Relaxed structures: Fm-3m ThO2(111) on P63mc CdS(10-10)

2 cells of ThO2(111) on 1 of CdS(10-10), with [10-1] along [1-210]; the film is strained by +5.0% and −1.2% in the plane and −1.9% along its normal. The learned potential PET-MAD placed the film on the substrate, for up to three pairs of terminations. DFT then relaxed up to 6 Å on each side of the interface, with the rest of the substrate held and the rest of the film rigid, and the same atoms of each slab alone.

The interface (12 Cd, 24 O, 12 S and 12 Th atoms), relaxed in r2SCAN+rVV10:
60
Lattice="4.1492 0 0 0 6.7608 0 0 0 51.84" pbc="T T F"
S 2.075 4.019 6.584
Cd 2.078 6.305 7.336
Cd 0 3.365 7.824
S 0.002 0.775 7.973
S 0 4.176 10.289
Cd 0 6.713 10.392
S 2.075 0.842 11.516
Cd 2.075 3.383 11.516
Cd 2.075 0.003 13.912
S 2.075 4.223 13.912
S 0 0.842 15.109
Cd 0 3.383 15.109
Cd 0 0.003 17.505
S 0 4.223 17.505
S 2.075 0.842 18.703
Cd 2.075 3.383 18.703
Cd 2.075 0.003 21.098
S 2.075 4.223 21.098
S 0 0.846 22.257
Cd 0 3.383 22.293
Cd 0.002 0.001 24.644
S 0.002 4.202 24.72
Cd 2.077 3.199 25.717
S 2.076 0.693 25.814
O 2.078 3.429 27.936
O 0.003 0.021 28.28
Th 2.077 1.127 28.784
Th 0.003 4.579 28.829
O 0.003 2.361 29.593
O 2.078 5.603 29.609
O 2.078 1.195 31.135
O 0.003 4.606 31.167
Th 0.003 2.333 31.944
Th 2.078 5.713 31.96
O 0.003 0.084 32.739
O 2.078 3.448 32.729
O 0.003 2.378 34.348
O 2.078 5.758 34.348
Th 0.003 0.11 35.124
Th 2.078 3.491 35.124
O 2.078 1.224 35.902
O 0.003 4.604 35.902
O 0.003 0.124 37.512
O 2.078 3.505 37.512
Th 2.078 1.237 38.289
Th 0.003 4.617 38.289
O 0.003 2.351 39.066
O 2.078 5.731 39.066
O 2.078 1.251 40.677
O 0.003 4.631 40.677
Th 0.004 2.378 41.467
Th 2.079 5.758 41.467
O 0.005 0.111 42.264
O 2.079 3.491 42.264
O 0.004 2.447 43.76
O 2.079 5.828 43.76
Th 0.006 0.161 44.58
Th 2.08 3.541 44.58
O 2.079 1.332 45.264
O 0.004 4.713 45.264

The strained slab of Fm-3m ThO2(111) alone (24 O and 12 Th atoms), relaxed in r2SCAN+rVV10:
36
Lattice="4.1492 0 0 0 6.7608 0 0 0 30.24" pbc="T T F"
O 2.084 3.375 6.509
O 0.009 6.755 6.509
Th 2.084 1.169 7.23
Th 0.009 4.55 7.23
O 0.01 2.281 8.032
O 2.084 5.661 8.032
O 2.084 1.207 9.561
O 0.01 4.588 9.561
Th 0.01 2.329 10.368
Th 2.085 5.709 10.368
O 0.01 0.072 11.152
O 2.085 3.452 11.152
O 0.011 2.375 12.766
O 2.085 5.755 12.766
Th 0.011 0.107 13.543
Th 2.085 3.488 13.543
O 2.085 1.221 14.32
O 0.01 4.602 14.32
O 0.011 0.121 15.931
O 2.085 3.502 15.931
Th 2.085 1.234 16.707
Th 0.011 4.615 16.707
O 0.01 2.348 17.484
O 2.085 5.729 17.484
O 2.085 1.248 19.095
O 0.011 4.628 19.095
Th 0.012 2.375 19.885
Th 2.086 5.755 19.885
O 0.012 0.108 20.682
O 2.087 3.489 20.682
O 0.012 2.444 22.179
O 2.086 5.825 22.179
Th 0.013 0.158 22.998
Th 2.088 3.538 22.998
O 2.086 1.329 23.682
O 0.012 4.71 23.682
